Relaxed crystal structures

Na2CaSiO4 (I-4), relaxed in r2SCAN:
{"group": "I-4", "cell": {"a": 5.082, "c": 8.774}, "sites": [["Si", "2a", 0, 0, 0], ["Ca", "2c", 0, 0.5, 0.25], ["Na", "2b", 0, 0, 0.5], ["Na", "2d", 0, 0.5, 0.75], ["O", "8g", 0.185, 0.1936, 0.1053]]}

Na2CaB2O5 (C2), relaxed in r2SCAN:
{"group": "C2", "cell": {"a": 8.472, "b": 8.727, "c": 3.516, "beta": 105.1}, "sites": [["Ca", "2b", 0, 0.379, 0.5], ["Na", "4c", 0.3403, 0.2961, 0.6559], ["B", "4c", 0.1536, 0.1048, 0.1432], ["O", "2a", 0, 0.0219, 0], ["O", "4c", 0.1621, 0.255, 0.0461], ["O", "4c", 0.281, 1.0336, 0.3897]]}

KCaBO3 (C2/m), relaxed in r2SCAN:
{"group": "C2/m", "cell": {"a": 9.475, "b": 5.474, "c": 6.213, "beta": 92.78}, "sites": [["Ca", "2a", 0, 0, 0], ["Ca", "2c", 0, 0, 0.5], ["K", "4i", 0.6664, 0, 0.7497], ["B", "4i", 0.6669, 0, 0.25], ["O", "8j", 0.0941, 0.2807, 0.2584], ["O", "4i", 0.8123, 0, 0.2335]]}

CaBeB2O5 (I-4), relaxed in r2SCAN:
{"group": "I-4", "cell": {"a": 4.593, "c": 11.959}, "sites": [["Ca", "2c", 0, 0.5, 0.25], ["Be", "2d", 0, 0.5, 0.75], ["B", "4e", 0, 0, 0.1133], ["O", "2a", 0, 0, 0], ["O", "8g", 0.2296, 0.1169, 0.1713]]}

NaCaBO3 (C2/m), relaxed in r2SCAN:
{"group": "C2/m", "cell": {"a": 9.008, "b": 5.373, "c": 6.222, "beta": 101.03}, "sites": [["Ca", "2a", 0, 0, 0], ["Ca", "2c", 0, 0, 0.5], ["Na", "4i", 0.6651, 0, 0.7512], ["B", "4i", 0.664, 0, 0.2483], ["O", "8j", 0.0946, 0.2784, 0.2817], ["O", "4i", 0.8016, 0, 0.1825]]}

NaCaBO3 (P63/mmc), relaxed in r2SCAN:
{"group": "P6_3/mmc", "cell": {"a": 5.329, "c": 6.313}, "sites": [["Ca", "2a", 0, 0, 0], ["Na", "2d", "1/3", "2/3", 0.75], ["B", "2c", "1/3", "2/3", 0.25], ["O", "6h", 0.1842, 0.3684, 0.25]]}
